Relaxed structures from a DFT study of the etch step *GeF + *O + HF(g) + H2O(g) → *GeF-F + *O-H + H2O(g) (HF splitting its H-F bond over GeF and O, with H2O as the proton's relay) on fluorinated rutile GeO2(110), with 5.6 terminal F and 5.6 bridging F per nm²

They can include metastable forms and reference structures, such as a clean host or a free molecule. Learned potentials proposed many of the starting structures, and made any amorphous part.

A slab (F24Ge48O84), relaxed in r2SCAN+rVV10 with the first 78 atoms held:
156
Lattice="10.6193 0 0 3.3333 10.0826 0 0 0 27.5" pbc="T T F"
F 0 0 6
F 2.326 1.68 6
F 4.652 3.361 6
F 6.977 5.041 6
F 9.302 6.722 6
F 11.627 8.402 6
F 6.473 0.841 6.663
F 8.798 2.521 6.663
F 11.123 4.201 6.662
F 2.83 5.882 6.662
F 5.155 7.562 6.662
F 7.481 9.243 6.663
Ge 0 0.001 7.717
Ge 2.326 1.681 7.717
Ge 4.651 3.361 7.717
Ge 6.977 5.042 7.717
Ge 9.302 6.722 7.717
Ge 11.627 8.403 7.717
O 8.725 0.173 7.83
O 4.22 1.508 7.831
O 11.05 1.853 7.83
O 6.546 3.189 7.831
O 2.756 3.534 7.83
O 8.871 4.869 7.831
O 5.082 5.214 7.83
O 11.196 6.55 7.83
O 7.407 6.895 7.83
O 2.903 8.23 7.83
O 9.733 8.575 7.83
O 5.228 9.91 7.83
Ge 5.31 0.001 7.934
Ge 7.635 1.681 7.933
Ge 9.961 3.361 7.933
Ge 1.667 5.042 7.933
Ge 3.992 6.722 7.933
Ge 6.318 8.403 7.933
O 6.473 0.841 9.081
O 8.798 2.521 9.081
O 11.123 4.201 9.081
O 2.829 5.882 9.081
O 5.155 7.562 9.081
O 7.48 9.243 9.081
O 0.001 0 9.687
O 2.326 1.681 9.687
O 4.651 3.361 9.687
O 6.977 5.041 9.687
O 9.302 6.722 9.687
O 11.628 8.402 9.687
Ge 1.163 0.84 10.883
Ge 3.489 2.521 10.883
Ge 5.814 4.201 10.883
Ge 8.139 5.882 10.883
Ge 10.465 7.562 10.883
Ge 12.79 9.243 10.883
O 8.341 0.704 10.957
Ge 6.473 0.84 11.008
O 4.604 0.977 10.957
O 10.666 2.385 10.957
Ge 8.798 2.521 11.009
O 6.93 2.657 10.957
O 2.373 4.065 10.957
Ge 11.123 4.201 11.009
O 9.255 4.338 10.958
O 4.698 5.745 10.957
Ge 2.83 5.882 11.008
O 11.58 6.018 10.957
O 7.023 7.426 10.957
Ge 5.155 7.562 11.008
O 3.287 7.699 10.958
O 9.349 9.106 10.957
Ge 7.481 9.243 11.008
O 5.612 9.379 10.957
O 0 0.001 12.112
O 2.326 1.681 12.112
O 4.651 3.361 12.112
O 6.976 5.042 12.112
O 9.302 6.722 12.112
O 11.627 8.403 12.112
O 6.473 0.84 12.885
O 8.798 2.521 12.885
O 11.124 4.201 12.885
O 2.83 5.882 12.885
O 5.155 7.562 12.885
O 7.481 9.243 12.885
Ge 0 0 13.988
O 8.751 0.136 14.039
O 4.194 1.544 14.039
Ge 2.326 1.681 13.988
O 11.077 1.817 14.039
O 6.52 3.225 14.039
Ge 4.651 3.361 13.988
O 2.783 3.497 14.039
O 8.845 4.905 14.039
Ge 6.977 5.042 13.988
O 5.108 5.178 14.039
O 11.17 6.586 14.039
Ge 9.302 6.722 13.988
O 7.434 6.858 14.039
O 2.876 8.266 14.039
Ge 11.627 8.402 13.988
O 9.759 8.539 14.039
O 5.202 9.947 14.039
Ge 5.31 0 14.112
Ge 7.635 1.681 14.112
Ge 9.961 3.361 14.112
Ge 1.667 5.042 14.112
Ge 3.993 6.722 14.112
Ge 6.318 8.402 14.113
O 6.473 0.84 15.308
O 8.798 2.521 15.308
O 11.124 4.201 15.308
O 2.83 5.882 15.308
O 5.155 7.562 15.308
O 7.481 9.243 15.308
O 0 0 15.914
O 2.326 1.68 15.914
O 4.651 3.361 15.914
O 6.977 5.041 15.913
O 9.302 6.722 15.914
O 11.627 8.402 15.914
Ge 1.163 0.84 17.061
Ge 3.488 2.521 17.061
Ge 5.814 4.201 17.061
Ge 8.139 5.882 17.061
Ge 10.465 7.562 17.061
Ge 12.79 9.243 17.061
O 8.367 0.668 17.165
O 4.578 1.013 17.165
O 10.693 2.348 17.165
O 6.904 2.694 17.165
O 2.399 4.029 17.165
O 9.229 4.374 17.165
O 4.724 5.709 17.165
O 11.555 6.054 17.165
O 7.05 7.389 17.165
O 3.261 7.735 17.165
O 9.375 9.07 17.165
O 5.586 9.415 17.165
Ge 6.473 0.841 17.277
Ge 8.798 2.521 17.277
Ge 11.124 4.201 17.277
Ge 2.83 5.882 17.277
Ge 5.155 7.562 17.277
Ge 7.481 9.243 17.277
F 0.001 0 18.332
F 2.326 1.68 18.332
F 4.652 3.361 18.332
F 6.977 5.041 18.332
F 9.303 6.722 18.332
F 11.628 8.402 18.332
F 6.472 0.841 18.994
F 8.798 2.522 18.994
F 11.123 4.202 18.994
F 2.83 5.882 18.994
F 5.155 7.562 18.994
F 7.481 9.243 18.994

A slab (F25Ge48HO84), relaxed in r2SCAN+rVV10 with the first 78 atoms held:
158
Lattice="10.6193 0 0 3.3333 10.0826 0 0 0 27.5" pbc="T T F"
F 0 0 6
F 2.326 1.68 6
F 4.652 3.361 6
F 6.977 5.041 6
F 9.302 6.722 6
F 11.627 8.402 6
F 6.473 0.841 6.663
F 8.798 2.521 6.663
F 11.123 4.201 6.662
F 2.83 5.882 6.662
F 5.155 7.562 6.662
F 7.481 9.243 6.663
Ge 0 0.001 7.717
Ge 2.326 1.681 7.717
Ge 4.651 3.361 7.717
Ge 6.977 5.042 7.717
Ge 9.302 6.722 7.717
Ge 11.627 8.403 7.717
O 8.725 0.173 7.83
O 4.22 1.508 7.831
O 11.05 1.853 7.83
O 6.546 3.189 7.831
O 2.756 3.534 7.83
O 8.871 4.869 7.831
O 5.082 5.214 7.83
O 11.196 6.55 7.83
O 7.407 6.895 7.83
O 2.903 8.23 7.83
O 9.733 8.575 7.83
O 5.228 9.91 7.83
Ge 5.31 0.001 7.934
Ge 7.635 1.681 7.933
Ge 9.961 3.361 7.933
Ge 1.667 5.042 7.933
Ge 3.992 6.722 7.933
Ge 6.318 8.403 7.933
O 6.473 0.841 9.081
O 8.798 2.521 9.081
O 11.123 4.201 9.081
O 2.829 5.882 9.081
O 5.155 7.562 9.081
O 7.48 9.243 9.081
O 0.001 0 9.687
O 2.326 1.681 9.687
O 4.651 3.361 9.687
O 6.977 5.041 9.687
O 9.302 6.722 9.687
O 11.628 8.402 9.687
Ge 1.163 0.84 10.883
Ge 3.489 2.521 10.883
Ge 5.814 4.201 10.883
Ge 8.139 5.882 10.883
Ge 10.465 7.562 10.883
Ge 12.79 9.243 10.883
O 8.341 0.704 10.957
Ge 6.473 0.84 11.008
O 4.604 0.977 10.957
O 10.666 2.385 10.957
Ge 8.798 2.521 11.009
O 6.93 2.657 10.957
O 2.373 4.065 10.957
Ge 11.123 4.201 11.009
O 9.255 4.338 10.958
O 4.698 5.745 10.957
Ge 2.83 5.882 11.008
O 11.58 6.018 10.957
O 7.023 7.426 10.957
Ge 5.155 7.562 11.008
O 3.287 7.699 10.958
O 9.349 9.106 10.957
Ge 7.481 9.243 11.008
O 5.612 9.379 10.957
O 0 0.001 12.112
O 2.326 1.681 12.112
O 4.651 3.361 12.112
O 6.976 5.042 12.112
O 9.302 6.722 12.112
O 11.627 8.403 12.112
O 2.843 5.872 12.845
O 6.484 0.823 12.886
O 8.816 2.51 12.888
O 11.139 4.19 12.895
O 5.153 7.538 12.907
O 7.481 9.222 12.888
O 4.204 1.527 14.02
Ge 2.334 1.666 13.986
O 6.536 3.212 14.016
Ge 4.661 3.349 13.987
O 2.789 3.472 14.05
O 8.866 4.906 14.012
Ge 6.994 5.029 13.994
O 11.169 6.593 14.011
Ge 9.31 6.72 13.982
O 2.871 8.257 14.031
Ge 11.635 8.395 13.988
O 5.196 9.934 14.023
Ge 3.337 10.067 13.984
O 8.757 0.134 14.069
Ge 7.642 1.682 14.109
O 11.082 1.811 14.076
Ge 9.974 3.366 14.119
Ge 1.691 5.06 14.085
O 5.131 5.161 14.058
Ge 3.973 6.678 14.149
O 7.44 6.851 14.074
Ge 6.3 8.385 14.122
O 9.761 8.537 14.072
Ge 8.637 10.073 14.11
O 6.47 0.85 15.307
O 8.805 2.546 15.313
O 11.128 4.267 15.328
O 2.81 5.84 15.268
O 5.097 7.571 15.348
O 7.456 9.238 15.31
O 2.372 1.599 15.911
O 4.7 3.309 15.899
O 7.078 4.978 15.909
O 9.373 6.663 15.933
O 11.657 8.37 15.94
O 3.372 10.01 15.932
H 2.825 4.701 16.425
Ge 3.548 2.461 17.04
O 2.453 3.985 17.04
O 8.377 0.697 17.118
Ge 1.198 0.8 17.073
O 10.741 2.339 17.12
Ge 5.837 4.215 17.056
Ge 8.176 5.855 17.084
O 7.072 7.358 17.145
Ge 10.424 7.611 17.065
O 9.355 9.078 17.117
Ge 12.774 9.298 17.067
O 4.592 0.967 17.177
O 6.93 2.7 17.195
Ge 11.199 4.177 17.247
O 9.319 4.375 17.232
O 4.823 5.651 17.153
O 5.571 9.347 17.233
Ge 6.475 0.854 17.258
Ge 8.835 2.535 17.272
Ge 5.179 7.396 17.289
Ge 7.457 9.205 17.278
O 11.57 6.154 17.518
O 3.159 7.759 17.522
F 2.357 1.699 18.321
F 4.663 3.28 18.312
F 11.512 8.571 18.347
F 10.607 0.088 18.353
F 7.096 5.024 18.359
F 9.26 6.773 18.357
Ge 2.333 6.592 18.631
F 6.513 0.799 18.975
F 8.873 2.482 18.989
F 11.347 4.116 18.97
F 5.149 7.452 19.025
F 7.517 9.191 18.997
F 3.227 5.287 19.19
F 12.47 7.24 20.113

A slab (F25Ge48HO84), relaxed in r2SCAN+rVV10 with the first 78 atoms held:
158
Lattice="10.6193 0 0 3.3333 10.0826 0 0 0 27.5" pbc="T T F"
F 0 0 6
F 2.326 1.68 6
F 4.652 3.361 6
F 6.977 5.041 6
F 9.302 6.722 6
F 11.627 8.402 6
F 6.473 0.841 6.663
F 8.798 2.521 6.663
F 11.123 4.201 6.662
F 2.83 5.882 6.662
F 5.155 7.562 6.662
F 7.481 9.243 6.663
Ge 0 0.001 7.717
Ge 2.326 1.681 7.717
Ge 4.651 3.361 7.717
Ge 6.977 5.042 7.717
Ge 9.302 6.722 7.717
Ge 11.627 8.403 7.717
O 8.725 0.173 7.83
O 4.22 1.508 7.831
O 11.05 1.853 7.83
O 6.546 3.189 7.831
O 2.756 3.534 7.83
O 8.871 4.869 7.831
O 5.082 5.214 7.83
O 11.196 6.55 7.83
O 7.407 6.895 7.83
O 2.903 8.23 7.83
O 9.733 8.575 7.83
O 5.228 9.91 7.83
Ge 5.31 0.001 7.934
Ge 7.635 1.681 7.933
Ge 9.961 3.361 7.933
Ge 1.667 5.042 7.933
Ge 3.992 6.722 7.933
Ge 6.318 8.403 7.933
O 6.473 0.841 9.081
O 8.798 2.521 9.081
O 11.123 4.201 9.081
O 2.829 5.882 9.081
O 5.155 7.562 9.081
O 7.48 9.243 9.081
O 0.001 0 9.687
O 2.326 1.681 9.687
O 4.651 3.361 9.687
O 6.977 5.041 9.687
O 9.302 6.722 9.687
O 11.628 8.402 9.687
Ge 1.163 0.84 10.883
Ge 3.489 2.521 10.883
Ge 5.814 4.201 10.883
Ge 8.139 5.882 10.883
Ge 10.465 7.562 10.883
Ge 12.79 9.243 10.883
O 8.341 0.704 10.957
Ge 6.473 0.84 11.008
O 4.604 0.977 10.957
O 10.666 2.385 10.957
Ge 8.798 2.521 11.009
O 6.93 2.657 10.957
O 2.373 4.065 10.957
Ge 11.123 4.201 11.009
O 9.255 4.338 10.958
O 4.698 5.745 10.957
Ge 2.83 5.882 11.008
O 11.58 6.018 10.957
O 7.023 7.426 10.957
Ge 5.155 7.562 11.008
O 3.287 7.699 10.958
O 9.349 9.106 10.957
Ge 7.481 9.243 11.008
O 5.612 9.379 10.957
O 0 0.001 12.112
O 2.326 1.681 12.112
O 4.651 3.361 12.112
O 6.976 5.042 12.112
O 9.302 6.722 12.112
O 11.627 8.403 12.112
O 2.817 5.894 12.834
O 6.464 0.856 12.886
O 8.8 2.541 12.888
O 11.128 4.223 12.907
O 5.131 7.566 12.916
O 7.461 9.25 12.89
Ge 10.612 0.014 13.981
O 8.746 0.158 14.029
Ge 2.325 1.688 13.977
O 11.082 1.827 14.028
Ge 4.644 3.371 13.983
O 2.79 3.486 14.025
Ge 6.969 5.046 13.978
O 5.116 5.169 14.022
Ge 9.288 6.737 13.992
O 7.411 6.861 14.023
Ge 11.622 8.41 13.989
O 9.745 8.555 14.021
O 4.195 1.541 14.071
Ge 7.643 1.693 14.108
O 6.521 3.226 14.07
Ge 9.981 3.382 14.121
O 8.839 4.916 14.07
Ge 1.698 5.082 14.142
O 11.146 6.607 14.058
Ge 3.942 6.696 14.128
O 2.868 8.293 14.056
Ge 6.297 8.393 14.121
O 5.196 9.949 14.071
Ge 8.637 10.08 14.107
O 6.478 0.836 15.309
O 8.822 2.535 15.312
O 11.178 4.202 15.344
O 2.848 5.865 15.26
O 7.47 9.221 15.316
O 5.121 7.515 15.366
O 10.602 0.066 15.917
O 2.291 1.732 15.927
O 4.638 3.381 15.939
O 6.92 5.107 15.932
O 9.212 6.787 15.908
O 11.587 8.473 15.902
Ge 3.514 2.444 17.036
Ge 5.871 4.159 17.05
Ge 10.456 7.554 17.041
Ge 12.728 9.35 17.02
Ge 1.132 0.895 17.096
O 4.583 0.984 17.125
O 6.928 2.696 17.129
Ge 8.114 5.919 17.088
O 8.358 0.739 17.173
O 10.716 2.441 17.212
O 9.216 4.42 17.151
O 11.464 6.126 17.185
O 6.975 7.396 17.222
O 3.228 7.885 17.229
O 9.365 9.07 17.19
O 5.557 9.437 17.154
Ge 6.479 0.834 17.251
Ge 8.833 2.58 17.276
Ge 11.107 4.38 17.272
Ge 5.104 7.613 17.262
Ge 7.462 9.229 17.273
O 2.509 3.97 17.491
O 4.724 5.584 17.537
H 2.853 7.385 17.998
F 10.591 0.113 18.348
F 11.634 8.504 18.318
F 2.357 1.602 18.355
F 4.752 3.208 18.362
F 7.037 4.999 18.356
F 9.186 6.753 18.359
Ge 3.388 5.028 18.63
F 6.447 0.886 18.969
F 8.778 2.584 18.995
F 11.178 4.308 19.013
F 5.022 7.593 18.998
F 7.44 9.276 18.992
F 2.541 6.427 19.135
F 3.715 4.444 20.176

A slab (F25Ge48HO84), relaxed in r2SCAN+rVV10 with the first 78 atoms held:
158
Lattice="10.6193 0 0 3.3333 10.0826 0 0 0 27.5" pbc="T T F"
F 0 0 6
F 2.326 1.68 6
F 4.652 3.361 6
F 6.977 5.042 6
F 9.302 6.722 6
F 11.627 8.402 6
F 6.473 0.841 6.663
F 8.798 2.521 6.663
F 11.123 4.201 6.662
F 2.83 5.882 6.662
F 5.155 7.562 6.662
F 7.48 9.243 6.663
Ge 0 0 7.717
Ge 2.326 1.681 7.717
Ge 4.651 3.361 7.717
Ge 6.977 5.042 7.717
Ge 9.302 6.722 7.717
Ge 11.627 8.403 7.717
O 8.725 0.173 7.83
O 4.22 1.508 7.831
O 11.05 1.854 7.83
O 6.546 3.189 7.831
O 2.756 3.534 7.83
O 8.871 4.869 7.831
O 5.082 5.214 7.83
O 11.196 6.55 7.83
O 7.407 6.895 7.83
O 2.903 8.23 7.83
O 9.733 8.575 7.83
O 5.228 9.91 7.83
Ge 5.31 0 7.934
Ge 7.635 1.681 7.934
Ge 9.961 3.361 7.934
Ge 1.667 5.042 7.933
Ge 3.992 6.722 7.933
Ge 6.318 8.403 7.934
O 6.473 0.841 9.081
O 8.798 2.521 9.082
O 11.124 4.201 9.081
O 2.83 5.882 9.081
O 5.155 7.562 9.081
O 7.48 9.243 9.081
O 0 0 9.687
O 2.326 1.681 9.687
O 4.651 3.361 9.687
O 6.977 5.042 9.687
O 9.302 6.722 9.687
O 11.628 8.402 9.687
Ge 1.163 0.84 10.883
Ge 3.488 2.521 10.883
Ge 5.814 4.201 10.884
Ge 8.139 5.882 10.883
Ge 10.465 7.562 10.883
Ge 12.79 9.243 10.883
O 8.341 0.704 10.957
Ge 6.473 0.84 11.008
O 4.604 0.977 10.957
O 10.666 2.385 10.957
Ge 8.798 2.521 11.009
O 6.93 2.657 10.957
O 2.373 4.065 10.957
Ge 11.124 4.201 11.009
O 9.255 4.338 10.958
O 4.698 5.746 10.957
Ge 2.83 5.882 11.008
O 11.58 6.018 10.958
O 7.023 7.426 10.957
Ge 5.155 7.562 11.008
O 3.287 7.699 10.958
O 9.349 9.106 10.957
Ge 7.481 9.243 11.008
O 5.612 9.379 10.957
O 0 0 12.112
O 2.326 1.681 12.112
O 4.651 3.361 12.112
O 6.976 5.042 12.112
O 9.302 6.722 12.112
O 11.627 8.403 12.112
O 5.17 7.569 12.829
O 6.47 0.827 12.891
O 8.804 2.514 12.893
O 11.126 4.187 12.888
O 2.845 5.879 12.872
O 7.476 9.225 12.91
O 4.179 1.528 14.02
Ge 2.323 1.687 13.998
O 6.528 3.215 14.041
Ge 4.657 3.343 13.984
O 8.875 4.901 14.022
Ge 6.989 5.039 13.987
O 5.111 5.155 14.031
Ge 9.299 6.718 13.998
O 7.446 6.846 14.049
O 2.862 8.268 14.027
Ge 11.622 8.414 13.985
Ge 3.34 10.075 14.007
O 8.75 0.138 14.068
Ge 7.633 1.673 14.115
O 11.076 1.825 14.07
Ge 9.963 3.36 14.137
O 2.788 3.509 14.053
Ge 1.664 5.034 14.056
O 11.169 6.585 14.053
Ge 4.055 6.747 14.075
Ge 6.288 8.386 14.147
O 9.76 8.531 14.073
O 5.2 9.971 14.053
Ge 8.625 10.071 14.127
O 5.126 7.578 15.242
O 6.459 0.829 15.312
O 8.806 2.521 15.319
O 11.17 4.229 15.336
O 2.811 5.917 15.264
O 7.455 9.216 15.353
H 2.313 6.569 15.79
O 4.67 3.236 15.893
O 7.096 4.973 15.889
O 2.328 1.731 15.968
O 9.278 6.727 15.973
O 11.677 8.335 15.953
O 3.349 10.055 15.951
F 4.882 5.501 16.707
Ge 5.893 4.094 16.959
Ge 1.17 0.848 17.099
Ge 3.501 2.553 17.132
Ge 8.102 5.884 17.121
Ge 10.446 7.573 17.121
Ge 12.786 9.26 17.114
O 8.369 0.655 17.151
O 4.562 0.999 17.205
O 10.723 2.372 17.159
O 6.945 2.635 17.155
O 9.254 4.384 17.199
O 9.348 9.054 17.155
Ge 6.459 0.805 17.285
Ge 8.836 2.518 17.282
Ge 11.16 4.239 17.298
O 11.616 6.1 17.307
Ge 7.42 9.225 17.298
O 5.535 9.396 17.289
O 6.892 7.353 17.42
O 2.482 4.171 17.452
O 3.215 7.753 17.48
Ge 5.058 7.664 18.13
F 4.744 3.37 18.316
F 6.945 4.96 18.311
Ge 2.734 5.975 18.282
F 10.59 0.096 18.38
F 2.338 1.718 18.385
F 9.268 6.724 18.388
F 11.539 8.463 18.39
O 4.405 6.139 18.866
F 6.502 0.82 19
F 8.814 2.485 18.997
F 11.084 4.164 19.023
F 7.555 9.258 19.018
F 5.146 8.452 19.641
F 12.559 6.178 19.767

A slab (F25Ge48HO84), relaxed in r2SCAN+rVV10 with the first 78 atoms held:
158
Lattice="10.6193 0 0 3.3333 10.0826 0 0 0 27.5" pbc="T T F"
F 0 0 6
F 2.326 1.68 6
F 4.652 3.361 6
F 6.977 5.041 6
F 9.302 6.722 6
F 11.627 8.402 6
F 6.473 0.841 6.663
F 8.798 2.521 6.663
F 11.123 4.201 6.662
F 2.83 5.882 6.662
F 5.155 7.562 6.662
F 7.481 9.243 6.663
Ge 0 0.001 7.717
Ge 2.326 1.681 7.717
Ge 4.651 3.361 7.717
Ge 6.977 5.042 7.717
Ge 9.302 6.722 7.717
Ge 11.627 8.403 7.717
O 8.725 0.173 7.83
O 4.22 1.508 7.831
O 11.05 1.853 7.83
O 6.546 3.189 7.831
O 2.756 3.534 7.83
O 8.871 4.869 7.831
O 5.082 5.214 7.83
O 11.196 6.55 7.83
O 7.407 6.895 7.83
O 2.903 8.23 7.83
O 9.733 8.575 7.83
O 5.228 9.91 7.83
Ge 5.31 0.001 7.934
Ge 7.635 1.681 7.933
Ge 9.961 3.361 7.933
Ge 1.667 5.042 7.933
Ge 3.992 6.722 7.933
Ge 6.318 8.403 7.933
O 6.473 0.841 9.081
O 8.798 2.521 9.081
O 11.123 4.201 9.081
O 2.829 5.882 9.081
O 5.155 7.562 9.081
O 7.48 9.243 9.081
O 0.001 0 9.687
O 2.326 1.681 9.687
O 4.651 3.361 9.687
O 6.977 5.041 9.687
O 9.302 6.722 9.687
O 11.628 8.402 9.687
Ge 1.163 0.84 10.883
Ge 3.489 2.521 10.883
Ge 5.814 4.201 10.883
Ge 8.139 5.882 10.883
Ge 10.465 7.562 10.883
Ge 12.79 9.243 10.883
O 8.341 0.704 10.957
Ge 6.473 0.84 11.008
O 4.604 0.977 10.957
O 10.666 2.385 10.957
Ge 8.798 2.521 11.009
O 6.93 2.657 10.957
O 2.373 4.065 10.957
Ge 11.123 4.201 11.009
O 9.255 4.338 10.958
O 4.698 5.745 10.957
Ge 2.83 5.882 11.008
O 11.58 6.018 10.957
O 7.023 7.426 10.957
Ge 5.155 7.562 11.008
O 3.287 7.699 10.958
O 9.349 9.106 10.957
Ge 7.481 9.243 11.008
O 5.612 9.379 10.957
O 0 0.001 12.112
O 2.326 1.681 12.112
O 4.651 3.361 12.112
O 6.976 5.042 12.112
O 9.302 6.722 12.112
O 11.627 8.403 12.112
O 2.847 5.888 12.834
O 6.474 0.831 12.893
O 8.794 2.512 12.886
O 11.138 4.206 12.886
O 5.156 7.551 12.897
O 7.478 9.227 12.891
Ge 10.616 0.005 13.993
O 4.197 1.537 14.042
Ge 2.331 1.671 13.991
O 11.078 1.831 14.039
Ge 4.652 3.357 13.995
O 2.786 3.481 14.036
O 8.858 4.901 14.033
Ge 6.982 5.032 13.991
O 11.172 6.586 14.02
Ge 9.312 6.718 13.983
O 2.866 8.281 14.04
Ge 11.629 8.394 13.997
O 5.195 9.947 14.037
O 8.742 0.136 14.066
Ge 7.633 1.673 14.129
O 6.526 3.21 14.05
Ge 9.96 3.358 14.073
Ge 1.73 5.07 14.081
O 5.129 5.164 14.054
Ge 3.972 6.716 14.132
O 7.445 6.847 14.078
Ge 6.302 8.389 14.13
O 9.756 8.532 14.069
Ge 8.633 10.076 14.115
O 6.464 0.837 15.322
O 8.818 2.533 15.319
O 11.139 4.249 15.274
O 2.844 5.865 15.255
O 5.118 7.565 15.325
O 7.461 9.243 15.313
O 10.619 0.039 15.914
O 2.317 1.665 15.928
O 4.634 3.348 15.935
O 7.035 4.979 15.928
O 9.371 6.662 15.956
O 11.63 8.343 15.954
H 3.884 5.514 16.663
Ge 1.181 0.809 17.09
Ge 3.454 2.522 17.105
Ge 11.214 4.127 17.068
Ge 5.837 4.154 17.06
Ge 8.129 5.89 17.083
O 7.015 7.364 17.129
Ge 10.418 7.617 17.098
O 9.336 9.076 17.15
Ge 12.829 9.221 17.063
O 8.376 0.643 17.176
O 4.557 1.003 17.188
O 10.711 2.362 17.211
O 6.928 2.667 17.185
O 4.739 5.658 17.153
O 5.568 9.38 17.194
Ge 6.453 0.831 17.279
Ge 8.818 2.502 17.299
O 9.313 4.365 17.262
Ge 5.011 7.552 17.313
Ge 7.433 9.208 17.281
O 2.348 3.942 17.357
O 3.228 7.819 17.351
O 11.455 6.008 17.591
F 6.975 5.012 18.339
F 10.639 0.121 18.371
F 2.322 1.577 18.383
F 4.689 3.341 18.351
F 9.194 6.776 18.387
F 11.529 8.41 18.384
F 6.48 0.814 18.999
F 8.827 2.503 19.023
F 5.231 7.431 19.017
F 7.485 9.203 19.001
Ge 12.048 5.808 19.266
F 11.323 4.237 19.419
F 3.068 5.749 19.59
F 11.288 6.768 20.415
